Relaxed structures from a DFT study of the aqueous cleavage of the Si-N bond of Si(NH2)3-NH2 (a cluster model of silicon nitride) by F⁻ with NH4⁺; 3 further explicit waters, its parts already together

They can include metastable forms and fragments. Learned potentials proposed many of the starting structures.

The reactants' complex (1 F, 18 H, 5 N, 3 O and 1 Si atoms, singlet), relaxed in B3LYP-D4 in a continuum of water:
28
pbc="F F F"
N 1.286 0.856 1.232
Si 1.03 1.349 -0.413
N 0.01 2.739 -0.268
N 0.337 -0.057 -1.153
N 2.332 1.766 -1.448
F -2.316 -0.826 -0.003
N -1.172 -3.136 0.407
O -2.7 1.715 -0.746
O -1.269 0.052 2.295
O 1.475 -2.478 -0.408
H 1.815 -0.006 1.371
H 1.642 1.562 1.877
H -0.157 3.129 0.659
H 0.109 3.493 -0.947
H 0.283 -0.031 -2.171
H -0.581 -0.341 -0.788
H 2.948 1.041 -1.813
H 2.85 2.628 -1.291
H -1.251 -3.398 1.395
H -1.695 -2.221 0.23
H -1.567 -3.889 -0.165
H -0.164 -3.001 0.162
H -1.8 2.091 -0.606
H -2.603 0.766 -0.487
H -0.383 0.35 1.975
H -1.711 -0.271 1.473
H 1.167 -1.568 -0.697
H 2.086 -2.315 0.327

The products' complex (1 F, 18 H, 5 N, 3 O and 1 Si atoms, singlet), relaxed in B3LYP-D4 in a continuum of water:
28
pbc="F F F"
N -0.021 0.422 -1.84
Si -1.028 0.644 -0.423
N -0.383 1.388 1.036
N -0.31 -1.104 0.257
N 2.598 -0.91 0.609
F -1.534 2.183 -0.997
N -3.277 -2.505 0.324
O 2.586 1.541 -1.641
O 2.186 2.474 0.97
O -2.59 0.067 -0.42
H -0.313 0.953 -2.66
H 0.212 -0.526 -2.131
H -0.848 2.257 1.295
H -0.303 0.809 1.871
H -0.503 -1.881 -0.381
H -0.722 -1.371 1.156
H 2.851 -0.447 1.485
H 3.16 -1.762 0.555
H -2.829 -3.235 -0.236
H -3.066 -2.72 1.302
H 2.045 3.43 1.038
H -4.285 -2.633 0.211
H 1.68 1.14 -1.711
H 2.571 1.95 -0.749
H 1.264 2.078 0.971
H 0.729 -1.073 0.396
H 2.909 -0.294 -0.147
H -2.782 -0.874 -0.142

An intermediate (1 F, 18 H, 5 N, 3 O and 1 Si atoms, singlet), relaxed in B3LYP-D4 in a continuum of water:
28
pbc="F F F"
N -1.343 -0.556 -0.279
Si 0.203 -1.096 0.349
N 0.237 -2.023 1.841
N 1.685 -0.593 -0.457
N 0.282 0.582 1.42
F 0.115 -2.524 -0.609
N 0.109 2.912 -0.345
O -1.22 0.754 -2.794
O 1.56 1.13 -2.644
O -2.421 -2.198 2.749
H -1.262 0.305 -1.909
H -1.89 0.106 0.269
H 0.705 -1.623 2.653
H 0.521 -2.997 1.746
H 2.344 -0.037 0.088
H 2.201 -1.361 -0.886
H 0.22 1.44 0.816
H 1.146 0.666 1.965
H -0.851 3.087 -0.648
H -0.485 0.64 2.098
H -1.958 -1.305 -0.594
H 0.642 2.677 -1.186
H 0.474 3.802 0.001
H -0.262 0.946 -2.89
H 1.592 0.493 -1.871
H 2.097 0.715 -3.336
H -2.958 -1.807 2.044
H -1.484 -2.134 2.409

An intermediate (1 F, 18 H, 5 N, 3 O and 1 Si atoms, singlet), relaxed in B3LYP-D4 in a continuum of water:
28
pbc="F F F"
N -1.028 0.789 -1.503
Si -1.015 0.614 0.241
N 0.855 1.3 0.249
N -0.407 -0.877 0.957
N -1.473 1.92 1.325
F -2.616 -0.02 0.224
N 2.584 -0.45 -1.341
O -0.341 -1.559 -2.952
O -0.788 1.13 3.938
O 0.568 -2.914 -0.668
H -0.404 1.471 -1.93
H -1.954 0.891 -1.915
H 1.243 1.356 1.195
H 0.928 2.244 -0.143
H -1.115 -1.407 1.464
H 0.417 -0.805 1.553
H -0.966 2.802 1.262
H -2.471 2.121 1.372
H 3.586 -0.438 -1.14
H 2.259 -1.408 -1.189
H 2.483 -0.264 -2.341
H 1.502 0.69 -0.312
H -0.57 -0.736 -2.446
H -0.007 -2.157 -2.249
H -0.498 0.209 3.863
H -1.036 1.388 3.005
H 0.19 -2.181 -0.096
H 0.073 -3.709 -0.421

An intermediate (1 F, 18 H, 5 N, 3 O and 1 Si atoms, singlet), relaxed in B3LYP-D4 in a continuum of water:
28
pbc="F F F"
N 0.376 1.767 -0.105
Si -0.691 0.792 -1.456
N 0.492 -0.475 -1.452
N -0.764 2.213 -2.406
N -2.002 0.639 -0.156
F -1.684 -0.079 -2.539
N 2.724 -1.652 1.29
O 0.915 0.249 2.281
O -0.529 -2.693 0.159
O -1.435 -0.889 1.876
H -0.082 2.625 0.219
H 0.598 1.212 0.752
H 1.429 -0.312 -1.091
H 0.537 -1.054 -2.288
H -1.221 2.221 -3.313
H -0.252 3.069 -2.221
H -2.249 1.55 0.246
H 0.019 -0.203 2.228
H 3.177 -1.326 0.432
H 2.181 -2.479 1.035
H -2.866 0.268 -0.561
H 3.471 -1.969 1.912
H 1.276 2.064 -0.497
H 1.571 -0.429 1.959
H -0.138 -2.005 -0.426
H -0.932 -2.131 0.882
H -2.157 -0.955 2.517
H -1.763 -0.019 0.722
